Relaxed structures from a DFT study of F on C's site in SiC (P63mc); 4H polytype, on the C site with 4 Si at 1.88 to 1.90 Å

They can include metastable forms, forms that only their symmetry keeps from distorting, and reference structures, such as a clean host or a free molecule. Many lattices were held, and may come from another functional. Learned potentials proposed many of the starting structures, and made any amorphous part.

A supercell with the defect (79 C, 1 F and 80 Si atoms, charge +3), relaxed in r2SCAN:
160
Lattice="-6.1558 10.6622 0 7.6948 -2.6655 -10.0772 -12.3116 -5.3311 0" pbc="T T T"
Si -7.69 -2.669 -10.073
Si 1.547 -2.662 -10.075
Si 0.001 0.003 -10.074
Si 3.081 0 -10.075
Si -1.536 2.664 -10.074
Si 1.537 2.664 -10.073
Si 3.073 5.332 -10.075
C -6.155 -5.33 -8.189
C -3.09 -5.323 -8.194
C -7.695 -2.665 -8.188
C -4.617 -2.665 -8.189
C -1.539 -2.663 -8.185
C 1.539 -2.666 -8.187
C 4.616 -2.665 -8.189
C -9.234 0.001 -8.187
C -6.158 0.003 -8.187
C -3.078 0.002 -8.189
C 0 0.002 -8.19
C 3.078 0.001 -8.19
C -10.774 2.665 -8.186
C -7.698 2.659 -8.186
C -4.618 2.667 -8.184
C -1.54 2.666 -8.19
C 1.538 2.666 -8.19
C -6.151 5.337 -8.186
C -3.081 5.332 -8.188
C -0.002 5.331 -8.19
Si -7.702 4.447 -7.913
Si -4.635 -6.228 -7.57
Si -6.159 -3.554 -7.56
Si -3.079 -3.535 -7.569
Si 0.001 -3.534 -7.571
Si -7.696 -0.893 -7.562
Si -4.614 -0.886 -7.565
Si -1.538 -0.879 -7.559
Si 1.539 -0.882 -7.563
Si 4.613 -0.889 -7.562
Si -9.251 1.768 -7.573
Si -6.144 1.77 -7.574
Si -3.072 1.776 -7.559
Si -0.001 1.779 -7.559
Si 3.076 1.777 -7.56
Si -4.604 4.437 -7.573
Si -1.538 4.441 -7.563
Si 1.533 4.439 -7.563
Si -3.075 7.111 -7.561
Si -0.008 7.104 -7.56
C -7.696 -6.22 -5.666
C -9.237 -3.554 -5.665
C -6.155 -3.554 -5.664
C -3.071 -3.555 -5.668
C -10.782 -0.893 -5.668
C -7.696 -0.892 -5.664
C -4.611 -0.885 -5.668
C -1.54 -0.889 -5.665
C 1.537 -0.88 -5.668
C -12.31 1.778 -5.664
C -9.244 1.776 -5.669
C -6.154 1.789 -5.67
C -3.083 1.781 -5.664
C -0.005 1.777 -5.666
C -10.767 4.437 -5.669
C -4.627 4.437 -5.67
C -1.539 4.44 -5.667
C -6.161 7.118 -5.669
C -3.075 7.112 -5.663
F -7.867 4.546 -5.592
Si -9.232 -5.325 -5.041
Si -6.179 -5.324 -5.036
Si -7.7 -2.674 -5.04
Si -4.634 -2.653 -5.034
Si -1.543 -2.646 -5.022
Si -9.248 -0.046 -5.033
Si -6.15 -0.041 -5.03
Si -3.073 0.004 -5.034
Si -0.002 0.006 -5.038
Si -13.844 2.67 -5.037
Si -10.79 2.66 -5.023
Si -4.602 2.658 -5.018
Si -1.537 2.664 -5.036
Si 1.534 2.657 -5.041
Si -3.036 5.347 -5.028
Si 0 5.332 -5.036
Si -9.402 5.428 -4.972
Si -4.584 8.032 -5.031
Si -7.703 2.344 -4.92
Si -5.882 5.499 -4.92
C -9.234 -5.332 -3.152
C -10.775 -2.667 -3.152
C -7.694 -2.667 -3.151
C -4.614 -2.666 -3.15
C -12.312 -0.001 -3.151
C -0.002 -0.001 -3.152
C -1.54 2.665 -3.151
C -12.31 5.329 -3.152
C -9.225 5.325 -3.153
C -9.235 -0.003 -3.15
C -6.154 -0.003 -3.148
C -3.077 0 -3.15
C -13.849 2.665 -3.149
C -10.775 2.662 -3.148
C -7.695 2.669 -3.14
C -4.613 2.663 -3.147
C -6.16 5.329 -3.14
C -3.074 5.331 -3.147
C -7.693 7.999 -3.148
C -4.615 7.999 -3.148
Si -10.776 -4.445 -2.531
Si -7.696 -4.445 -2.528
Si -12.315 -1.778 -2.526
Si -9.237 -1.785 -2.527
Si -6.154 -1.783 -2.52
Si -3.078 -1.771 -2.513
Si -7.695 0.85 -2.491
Si -13.842 0.891 -2.514
Si -10.778 0.882 -2.514
Si -4.608 0.882 -2.511
Si -1.537 0.889 -2.517
Si -9.253 3.546 -2.508
Si -6.134 3.542 -2.507
Si -15.383 3.557 -2.522
Si -12.317 3.553 -2.514
Si -3.068 3.552 -2.511
Si -10.79 6.228 -2.505
Si -7.698 6.241 -2.508
Si -4.582 6.238 -2.489
Si -6.153 8.893 -2.514
C -10.775 -4.444 -0.631
C -12.32 -1.773 -0.629
C -9.234 -1.775 -0.629
C -6.148 -1.774 -0.624
C -13.85 0.888 -0.622
C -10.772 0.888 -0.622
C -7.694 0.888 -0.616
C -4.615 0.889 -0.623
C -1.538 0.888 -0.623
C -15.389 3.546 -0.624
C -12.311 3.554 -0.622
C -9.232 3.554 -0.628
C -6.156 3.554 -0.629
C -3.078 3.554 -0.623
C -13.848 6.218 -0.629
C -10.77 6.219 -0.621
C -7.694 6.219 -0.628
C -4.616 6.219 -0.615
C -9.233 8.885 -0.623
C -6.155 8.885 -0.623
Si -10.788 -2.659 -0.053
Si -7.685 -2.66 -0.05
Si -15.392 5.319 -0.052
Si -12.314 0.003 -0.003
Si -9.238 0.004 -0.001
Si -3.076 0 0
Si -0.006 -0.003 -0.006
Si -13.847 2.661 -0.002
Si -10.773 2.665 0.001
Si -1.544 2.663 -0.002
Si -12.308 5.327 -0.004
Si -10.765 7.997 0
Si -7.696 7.999 0.001
